Relaxed crystal structures

La4Zn5P (P-3m1), relaxed in r2SCAN:
{"group": "P-3m1", "cell": {"a": 5.418, "c": 9.282}, "sites": [["La", "2c", 0, 0, 0.1938], ["La", "2d", "1/3", "2/3", 0.4258], ["Zn", "2d", "1/3", "2/3", 0.7695], ["Zn", "3e", 0.5, 0, 0], ["P", "1b", 0, 0, 0.5]]}

La4Zn5P (Immm), relaxed in r2SCAN:
{"group": "Immm", "cell": {"a": 11.034, "b": 4.551, "c": 9.858}, "sites": [["P", "2a", 0, 0, 0], ["La", "4e", 0.2651, 0, 0], ["La", "4j", 0.5, 0, 0.3036], ["Zn", "2c", 0.5, 0.5, 0], ["Zn", "8m", 0.194, 0, 0.299]]}

La4Zn5P (P-3m1), relaxed in r2SCAN:
{"group": "P-3m1", "cell": {"a": 4.458, "c": 29.749}, "sites": [["La", "2c", 0, 0, 0.0663], ["La", "2c", 0, 0, 0.1993], ["La", "2c", 0, 0, 0.3348], ["P", "2d", "1/3", "2/3", 0.6102], ["La", "2d", "1/3", "2/3", 0.4399], ["Zn", "2d", "1/3", "2/3", -0.0025], ["Zn", "2d", "1/3", "2/3", 0.1358], ["Zn", "2d", "1/3", "2/3", 0.8689], ["Zn", "2d", "1/3", "2/3", 0.2624], ["Zn", "2d", "1/3", "2/3", 0.7345]]}

La4Zn5P (Cmcm), relaxed in r2SCAN:
{"group": "Cmcm", "cell": {"a": 4.247, "b": 55.719, "c": 4.325}, "sites": [["La", "4c", 0, 0.0348, 0.25], ["La", "4c", 0, 0.6036, 0.25], ["La", "4c", 0, 0.3297, 0.25], ["La", "4c", 0, 0.2239, 0.25], ["P", "4c", 0, 0.2772, 0.25], ["Zn", "4c", 0, 0.4886, 0.25], ["Zn", "4c", 0, 0.4427, 0.25], ["Zn", "4c", 0, 0.9192, 0.25], ["Zn", "4c", 0, 0.8735, 0.25], ["Zn", "4c", 0, 0.1519, 0.25]]}

La4Zn5P (P21/m), relaxed in r2SCAN:
{"group": "P2_1/m", "cell": {"a": 7.857, "b": 4.55, "c": 27.65, "beta": 94.12}, "sites": [["La", "2e", 0.0201, 0.25, 0.0802], ["La", "2e", 0.5137, 0.25, 0.0546], ["La", "2e", 0.0483, 0.75, 0.196], ["La", "2e", 0.5539, 0.75, 0.2138], ["La", "2e", 0.0875, 0.25, 0.3421], ["La", "2e", 0.5829, 0.25, 0.3361], ["La", "2e", 0.362, 0.75, 0.4487], ["La", "2e", 0.8626, 0.75, 0.4457], ["P", "2e", 0.1133, 0.25, 0.4481], ["P", "2e", 0.61, 0.25, 0.4422], ["Zn", "2e", 0.1927, 0.75, 0.0229], ["Zn", "2e", 0.8183, 0.75, 0.0229], ["Zn", "2e", 0.3371, 0.75, 0.1119], ["Zn", "2e", 0.7188, 0.75, 0.1119], ["Zn", "2e", 0.3485, 0.25, 0.1575], ["Zn", "2e", 0.7302, 0.25, 0.1576], ["Zn", "2e", 0.2679, 0.25, 0.2483], ["Zn", "2e", 0.8564, 0.25, 0.2488], ["Zn", "2e", 0.3017, 0.75, 0.3002], ["Zn", "2e", 0.849, 0.75, 0.3006]]}

La4Zn5P (P2/m), relaxed in r2SCAN:
{"group": "P2/m", "cell": {"a": 7.851, "b": 4.56, "c": 55.021, "beta": 94.22}, "sites": [["La", "2m", 0.2466, 0, -0.0066], ["La", "2n", 0.288, 0.5, 0.0738], ["La", "2n", 0.7811, 0.5, 0.0605], ["La", "2m", 0.3162, 0, 0.1277], ["La", "2m", 0.8229, 0, 0.141], ["La", "2n", 0.3569, 0.5, 0.2083], ["La", "2n", 0.8501, 0.5, 0.1952], ["La", "2m", 0.3884, 0, 0.2665], ["La", "2m", 0.8917, 0, 0.2751], ["La", "2n", 0.4232, 0.5, 0.3396], ["La", "2n", 0.923, 0.5, 0.3366], ["La", "2m", 0.2006, 0, 0.392], ["La", "2m", 0.7004, 0, 0.391], ["La", "2n", 0.4651, 0.5, 0.4463], ["La", "2n", 0.9818, 0.5, 0.4454], ["La", "2m", 0.2491, 0, 0.4992], ["P", "2n", 0.454, 0.5, 0.3929], ["P", "2n", 0.9478, 0.5, 0.3899], ["P", "2m", 0.2225, 0, 0.4458], ["P", "1h", 0.5, 0.5, 0.5], ["P", "1f", 0, 0.5, 0.5], ["Zn", "2n", 0.0756, 0.5, 0.022], ["Zn", "2n", 0.4471, 0.5, 0.022], ["Zn", "2m", 0.0875, 0, 0.0452], ["Zn", "2m", 0.4591, 0, 0.0452], ["Zn", "2m", 0.6108, 0, 0.0893], ["Zn", "2m", 0.9815, 0, 0.0893], ["Zn", "2n", 0.6227, 0.5, 0.1124], ["Zn", "2n", 0.9932, 0.5, 0.1123], ["Zn", "2n", 0.1452, 0.5, 0.1564], ["Zn", "2n", 0.5158, 0.5, 0.1565], ["Zn", "2m", 0.1562, 0, 0.1795], ["Zn", "2m", 0.5289, 0, 0.1796], ["Zn", "2m", 0.6759, 0, 0.2241], ["Zn", "2m", 0.0556, 0, 0.224], ["Zn", "2n", 0.6857, 0.5, 0.2471], ["Zn", "2n", 0.0682, 0.5, 0.247], ["Zn", "2n", 0.1945, 0.5, 0.2926], ["Zn", "2n", 0.6067, 0.5, 0.2929], ["Zn", "2m", 0.1874, 0, 0.3186], ["Zn", "2m", 0.6403, 0, 0.3191]]}

LaP (Fm-3m), no spin, relaxed in r2SCAN:
{"group": "Fm-3m", "cell": {"a": 6.073}, "sites": [["La", "4a", 0, 0, 0], ["P", "4b", 0.5, 0.5, 0.5]]}

La4Zn5P (P-1), relaxed in r2SCAN:
{"group": "P-1", "cell": {"a": 5.915, "b": 5.911, "c": 28.491, "alpha": 85.55, "beta": 90.75, "gamma": 84.22}, "sites": [["La", "2i", 0.8722, 0.8349, 0.0759], ["La", "2i", 0.4337, 0.4035, 0.0624], ["La", "2i", 0.1757, 0.069, 0.2112], ["La", "2i", 0.7258, 0.6233, 0.2033], ["La", "2i", 0.4701, 0.2978, 0.3451], ["La", "2i", 1.0032, 0.834, 0.3398], ["La", "2i", 0.992, 0.2712, 0.4496], ["La", "2i", 0.4966, 0.769, 0.4479], ["P", "2i", 0.4916, 0.2686, 0.4479], ["P", "2i", 0.9956, 0.7732, 0.4434], ["Zn", "2i", 0.9496, 0.312, 0.0223], ["Zn", "2i", 0.323, 0.9387, 0.0223], ["Zn", "2i", 0.9787, 0.3019, 0.1145], ["Zn", "2i", 0.3591, 0.921, 0.1144], ["Zn", "2i", 0.243, 0.5517, 0.1601], ["Zn", "2i", 0.6315, 0.1629, 0.16], ["Zn", "2i", 0.2617, 0.5364, 0.2519], ["Zn", "2i", 0.6625, 0.1354, 0.2519], ["Zn", "2i", 0.5173, 0.7853, 0.3016], ["Zn", "2i", 0.9364, 0.3667, 0.3015]]}

La4Zn5P (P-1), relaxed in r2SCAN:
{"group": "P-1", "cell": {"a": 5.916, "b": 5.918, "c": 56.338, "alpha": 91.46, "beta": 91.05, "gamma": 84.12}, "sites": [["La", "2i", 0.8755, 0.6062, 0.2313], ["La", "2i", 0.1343, 0.8593, 0.1548], ["La", "2i", 0.4375, 0.1671, 0.2246], ["La", "2i", 0.5722, 0.2975, 0.162], ["La", "2i", 0.1733, 0.9103, 0.2997], ["La", "2i", 0.8337, 0.5516, 0.0863], ["La", "2i", 0.7243, 0.4611, 0.2954], ["La", "2i", 0.2778, 0.0001, 0.0916], ["La", "2i", 0.4673, 0.2088, 0.3672], ["La", "2i", 0.5475, 0.257, 0.0192], ["La", "2i", 0.9989, 0.7396, 0.3644], ["La", "2i", 0.974, 0.7111, 0.0247], ["La", "2i", 0.9863, 0.2341, 0.4207], ["La", "2i", 0.49, 0.7305, 0.4205], ["La", "2i", 0.4956, 0.2438, 0.4737], ["La", "2i", 0.9964, 0.7443, 0.4733], ["P", "2i", 0.4856, 0.2297, 0.4189], ["P", "2i", 0.9889, 0.7326, 0.4163], ["P", "2i", 0.9955, 0.2442, 0.4727], ["P", "2i", 0.4963, 0.7435, 0.4724], ["Zn", "2i", 0.9549, 0.056, 0.2043], ["Zn", "2i", 0.3278, 0.6831, 0.2043], ["Zn", "2i", 0.056, 0.4102, 0.1818], ["Zn", "2i", 0.6833, 0.7825, 0.1817], ["Zn", "2i", 0.9802, 0.0929, 0.2508], ["Zn", "2i", 0.3604, 0.7127, 0.2508], ["Zn", "2i", 0.0271, 0.3733, 0.1353], ["Zn", "2i", 0.6501, 0.7502, 0.1352], ["Zn", "2i", 0.2434, 0.3658, 0.2738], ["Zn", "2i", 0.6314, 0.9778, 0.2738], ["Zn", "2i", 0.7601, 0.1008, 0.1127], ["Zn", "2i", 0.3788, 0.4827, 0.1128], ["Zn", "2i", 0.2609, 0.3973, 0.3201], ["Zn", "2i", 0.659, -0.0013, 0.3201], ["Zn", "2i", 0.7414, 0.0638, 0.0664], ["Zn", "2i", 0.3472, 0.459, 0.0662], ["Zn", "2i", 0.5134, 0.6737, 0.345], ["Zn", "2i", 0.9336, 0.2529, 0.3449], ["Zn", "2i", 0.4649, 0.8001, 0.042], ["Zn", "2i", 0.0838, 0.1917, 0.041]]}

La4Zn5P (Cmcm), relaxed in r2SCAN:
{"group": "Cmcm", "cell": {"a": 4.184, "b": 55.885, "c": 4.358}, "sites": [["La", "4c", 0, 0.035, 0.25], ["La", "4c", 0, 0.8985, 0.25], ["La", "4c", 0, 0.6542, 0.25], ["La", "4c", 0, 0.7927, 0.25], ["P", "4c", 0, 0.8457, 0.25], ["Zn", "4c", 0, 0.4883, 0.25], ["Zn", "4c", 0, 0.4422, 0.25], ["Zn", "4c", 0, 0.5839, 0.25], ["Zn", "4c", 0, 0.7232, 0.25], ["Zn", "4c", 0, 0.2501, 0.25]]}

La4Zn5P (P2/m), relaxed in r2SCAN:
{"group": "P2/m", "cell": {"a": 7.514, "b": 4.575, "c": 28.587, "beta": 89.97}, "sites": [["La", "2m", 0.9562, 0, 0.0674], ["La", "2n", 0.5405, 0.5, 0.0671], ["La", "2m", 0.0397, 0, 0.1995], ["La", "2n", 0.4682, 0.5, 0.2031], ["La", "2m", 0.9925, 0, 0.3332], ["La", "2n", 0.5271, 0.5, 0.3383], ["La", "2m", 0.6544, 0, 0.447], ["La", "2n", 0.1742, 0.5, 0.4424], ["P", "2m", 0.3369, 0, 0.3822], ["P", "1c", 0, 0, 0.5], ["P", "1h", 0.5, 0.5, 0.5], ["Zn", "2n", 0.1641, 0.5, 0.016], ["Zn", "2m", 0.3343, 0, 0.0163], ["Zn", "2n", 0.1665, 0.5, 0.1181], ["Zn", "2m", 0.3349, 0, 0.1178], ["Zn", "2m", 0.6618, 0, 0.15], ["Zn", "2n", 0.8337, 0.5, 0.1497], ["Zn", "2n", 0.1686, 0.5, 0.2771], ["Zn", "2m", 0.3472, 0, 0.2792], ["Zn", "2m", 0.6771, 0, 0.2546], ["Zn", "2n", 0.8397, 0.5, 0.2549]]}

La4Zn5P (Pmmn), relaxed in r2SCAN:
{"group": "Pmmn", "origin": 2, "cell": {"a": 4.043, "b": 4.448, "c": 56.119}, "sites": [["La", "2a", 0.25, 0.25, 0.0265], ["La", "2a", 0.25, 0.25, 0.1339], ["La", "2a", 0.25, 0.25, 0.2715], ["La", "2a", 0.25, 0.25, 0.4108], ["La", "2a", 0.25, 0.25, 0.9206], ["La", "2b", 0.25, 0.75, 0.2017], ["La", "2b", 0.25, 0.75, 0.341], ["La", "2b", 0.25, 0.75, 0.4779], ["Zn", "2a", 0.25, 0.25, 0.5663], ["Zn", "2a", 0.25, 0.25, 0.6125], ["Zn", "2a", 0.25, 0.25, 0.7056], ["Zn", "2a", 0.25, 0.25, 0.7521], ["Zn", "2a", 0.25, 0.25, 0.8471], ["Zn", "2b", 0.25, 0.75, 0.5413], ["Zn", "2b", 0.25, 0.75, 0.6356], ["Zn", "2b", 0.25, 0.75, 0.6822], ["Zn", "2b", 0.25, 0.75, 0.7755], ["Zn", "2b", 0.25, 0.75, 0.8217], ["P", "2a", 0.25, 0.25, 0.0818], ["P", "2a", 0.25, 0.25, 0.9726]]}
